Relaxed surfaces of F5Ba2AcS (P4/nmm)

Miller indices refer to the conventional cell with roughly a = 4.3 Å, c = 19.6 Å. A slab's termination, or an adsorbate's site, needn't be the most stable one. Unless it was free, the lattice is the bulk crystal's, which may come from another functional.

A (102) slab (6 Ac, 12 Ba, 30 F and 6 S atoms), relaxed in r2SCAN:
54
Lattice="4.3015 0 0 0 21.3971 0 0 0 28.4776" pbc="T T F"
F 3.226 6.942 7.557
F 1.075 1.668 8.649
Ac 1.075 7.084 8.768
F 1.075 4.571 8.852
Ba 3.226 3.046 9.182
F 3.226 19.345 9.309
S 1.075 9.667 9.887
Ba 1.075 20.71 9.892
F 1.075 15.602 10.022
F 3.226 0.805 10.515
Ba 3.226 16.999 10.598
S 3.226 6.466 10.839
Ba 1.075 13.26 11.302
F 1.075 18.441 11.269
F 3.226 11.921 11.404
F 3.226 3.522 11.751
Ac 3.226 9.548 11.978
F 3.226 14.753 11.972
F 1.075 21.233 12.474
Ac 1.075 5.052 12.663
F 1.075 10.897 12.806
Ba 3.226 1.247 13.17
F 3.226 17.519 13.21
F 1.075 2.724 13.729
S 1.075 7.808 13.695
F 1.075 13.777 13.92
Ba 1.075 18.935 13.901
Ba 3.226 15.212 14.577
F 3.226 20.37 14.557
F 3.226 10.026 14.748
S 3.226 4.942 14.782
Ba 1.075 11.502 15.307
F 1.075 16.628 15.267
F 3.226 1.853 15.672
Ac 3.226 7.698 15.815
F 3.226 12.914 16.003
Ac 1.075 3.202 16.5
F 1.075 19.394 16.506
F 1.075 9.227 16.726
F 1.075 0.829 17.074
F 3.226 15.706 17.209
Ba 3.226 20.887 17.175
S 1.075 6.283 17.639
Ba 1.075 17.148 17.88
F 1.075 11.945 17.963
F 3.226 18.545 18.456
S 3.226 3.083 18.591
Ba 3.226 13.437 18.586
F 1.075 14.802 19.169
Ba 1.075 9.704 19.296
F 3.226 8.178 19.625
Ac 3.226 5.666 19.709
F 3.226 11.081 19.828
F 1.075 5.808 20.921

A (102) slab (6 Ac, 12 Ba, 30 F and 6 S atoms), relaxed in r2SCAN with the first 24 atoms held:
54
Lattice="4.3015 0 0 0 21.3971 0 0 0 28.1807" pbc="T T F"
F 1.075 0.989 11.69
F 1.075 12.026 11.838
Ba 1.075 17.219 11.77
F 3.226 18.662 12.404
Ba 3.226 13.469 12.472
F 3.226 8.302 12.552
S 3.226 3.202 12.662
F 1.075 14.912 13.106
Ba 1.075 9.717 13.174
F 3.226 0.124 13.659
F 3.226 11.161 13.808
Ac 3.226 5.934 13.862
Ac 1.075 1.627 14.319
F 1.075 17.798 14.373
F 1.075 7.437 14.521
Ba 3.226 19.241 15.007
F 3.226 14.047 15.075
S 1.075 4.36 15.519
F 1.075 20.657 15.629
Ba 1.075 15.49 15.709
F 1.075 10.296 15.777
F 3.226 16.933 16.342
Ba 3.226 11.739 16.411
F 3.226 6.572 16.491
F 1.075 13.616 7.928
Ba 3.226 15.06 8.607
F 3.226 9.799 8.831
S 3.226 4.985 8.877
Ba 1.075 11.352 9.221
F 1.075 16.339 9.16
F 3.226 1.88 9.719
F 3.226 12.781 9.864
Ac 3.226 7.51 10.11
Ac 1.075 3.383 10.324
F 1.075 9.011 10.46
F 1.075 19.583 10.563
Ba 3.226 21.019 11.022
F 3.226 15.704 11.11
S 1.075 6.103 11.649
S 3.226 1.458 16.531
F 1.075 13.255 17.071
Ba 1.075 7.939 17.159
F 3.226 9.376 17.617
F 3.226 19.948 17.72
Ac 3.226 4.178 17.857
Ac 1.075 0.051 18.071
F 1.075 16.178 18.317
F 1.075 5.682 18.462
F 3.226 12.62 19.02
Ba 3.226 17.606 18.96
S 1.075 2.577 19.304
F 1.075 19.16 19.349
Ba 1.075 13.899 19.574
F 3.226 15.343 20.253

A (103) slab (6 Ac, 12 Ba, 30 F and 6 S atoms), relaxed in r2SCAN with the first 18 atoms held:
54
Lattice="4.3015 0 0 0 23.4595 0 0 0 25.9957" pbc="T T F"
S 3.226 3.118 11.492
F 1.075 19.585 12.037
F 3.226 23.376 11.959
F 3.226 15.77 12.1
F 3.226 8.163 12.241
F 1.075 11.954 12.162
Ac 1.075 1.287 12.862
Ba 3.226 20.902 12.905
Ba 3.226 13.271 13.029
Ba 1.075 17.085 12.967
Ac 3.226 5.61 13.134
Ba 1.075 9.454 13.091
F 3.226 18.402 13.834
F 1.075 22.193 13.755
F 1.075 14.587 13.896
F 1.075 6.98 14.037
F 3.226 10.771 13.958
S 1.075 3.779 14.503
S 3.226 5.546 8.075
F 3.226 2.333 8.382
F 1.075 22.002 8.528
F 3.226 18.193 8.595
F 1.075 14.348 8.665
F 3.226 10.327 8.849
Ac 1.075 3.739 9.225
Ba 3.226 23.369 9.292
Ba 3.226 15.697 9.43
Ba 1.075 19.537 9.36
Ba 1.075 11.831 9.486
Ac 3.226 7.85 9.705
F 1.075 1.08 10.222
F 1.075 9.258 10.291
F 3.226 13.107 10.347
F 1.075 16.977 10.326
F 3.226 20.796 10.294
S 1.075 6.18 10.982
S 3.226 0.716 15.014
F 1.075 17.249 15.648
F 1.075 9.56 15.702
F 3.226 13.38 15.669
F 3.226 21.098 15.704
F 3.226 5.816 15.774
Ac 1.075 22.506 16.291
Ba 3.226 18.525 16.51
Ba 3.226 10.82 16.636
Ba 1.075 14.66 16.565
Ba 1.075 6.988 16.704
Ac 3.226 3.157 16.77
F 1.075 20.03 17.147
F 3.226 16.009 17.331
F 1.075 12.163 17.4
F 3.226 8.354 17.468
F 1.075 4.564 17.613
S 1.075 1.35 17.921

A (101) slab (6 Ac, 12 Ba, 30 F and 6 S atoms), relaxed in r2SCAN:
54
Lattice="4.3015 0 0 0 20.0581 0 0 0 27.8137" pbc="T T F"
F 3.226 7.59 7.215
F 1.075 16.271 7.947
Ba 3.226 17.758 8.329
Ac 1.075 7.903 8.388
F 1.075 19.215 8.537
F 1.075 5.452 8.882
S 1.075 10.647 9.046
F 1.075 2.606 9.347
Ba 3.226 4.002 9.557
Ba 1.075 14.291 9.732
F 3.226 15.935 10.073
F 3.226 13.085 10.186
S 3.226 7.638 10.538
F 3.226 18.91 10.659
Ba 1.075 0.421 10.881
Ac 3.226 10.855 11.151
F 3.226 1.981 11.262
F 1.075 12.331 11.709
F 3.226 4.921 11.998
F 1.075 15.393 12.174
Ba 3.226 16.938 12.535
Ac 1.075 6.581 12.592
F 1.075 18.487 12.794
S 1.075 9.474 13.12
F 1.075 1.4 13.424
Ba 3.226 2.906 13.793
F 3.226 11.868 13.751
Ba 1.075 13.463 14.021
F 1.075 4.5 14.063
F 3.226 14.969 14.39
S 3.226 6.894 14.694
F 3.226 17.939 15.02
Ac 3.226 9.788 15.222
Ba 1.075 19.489 15.278
F 3.226 0.975 15.639
F 1.075 11.447 15.816
F 3.226 4.038 16.105
F 1.075 14.387 16.551
Ac 1.075 5.514 16.663
Ba 3.226 15.947 16.933
F 1.075 17.517 17.155
S 1.075 8.73 17.276
F 1.075 3.283 17.627
F 1.075 0.433 17.741
Ba 3.226 2.077 18.081
Ba 1.075 12.366 18.257
F 3.226 13.762 18.467
S 3.226 5.721 18.767
F 3.226 10.916 18.932
F 3.226 17.211 19.277
Ac 3.226 8.466 19.426
Ba 1.075 18.669 19.484
F 3.226 0.097 19.867
F 1.075 8.778 20.599

A (100) slab (6 Ac, 12 Ba, 30 F and 6 S atoms), relaxed in r2SCAN:
54
Lattice="4.3015 0 0 0 19.5914 0 0 0 26.5537" pbc="T T F"
F 1.075 7.671 6.92
F 1.075 0.182 7.844
F 1.075 3.131 7.841
F 1.075 16.359 7.795
Ba 3.226 1.619 7.918
Ac 3.226 8.251 7.986
S 3.226 11.065 8.001
Ba 3.226 14.821 7.952
F 1.075 13.635 8.48
F 3.226 6.022 9.147
Ba 1.075 18.019 9.842
Ba 1.075 4.704 9.908
F 3.226 0.041 9.962
F 3.226 3.128 10.014
Ac 1.075 11.739 9.994
F 3.226 16.455 9.985
S 1.075 8.529 10.124
F 3.226 13.377 10.183
F 1.075 3.151 12.093
F 1.075 19.572 12.147
Ba 3.226 1.539 12.201
F 1.075 6.198 12.156
S 3.226 10.876 12.219
Ba 3.226 14.955 12.22
F 1.075 16.516 12.171
Ac 3.226 7.922 12.347
F 1.075 13.354 12.287
Ac 1.075 11.669 14.207
Ba 1.075 4.637 14.333
F 3.226 6.238 14.267
S 1.075 8.716 14.334
F 3.226 0.02 14.406
F 3.226 3.076 14.382
F 3.226 13.393 14.398
Ba 1.075 18.053 14.353
F 3.226 16.441 14.461
F 1.075 6.215 16.37
S 3.226 11.062 16.429
F 1.075 16.464 16.539
F 1.075 3.136 16.569
Ac 3.226 7.852 16.559
Ba 3.226 14.888 16.646
F 1.075 19.551 16.592
Ba 3.226 1.573 16.711
F 1.075 13.57 17.406
F 3.226 5.957 18.074
Ba 1.075 4.771 18.602
S 1.075 8.526 18.552
Ac 1.075 11.341 18.568
Ba 1.075 17.973 18.636
F 3.226 16.461 18.713
F 3.226 19.409 18.709
F 3.226 3.232 18.759
F 3.226 11.921 19.634
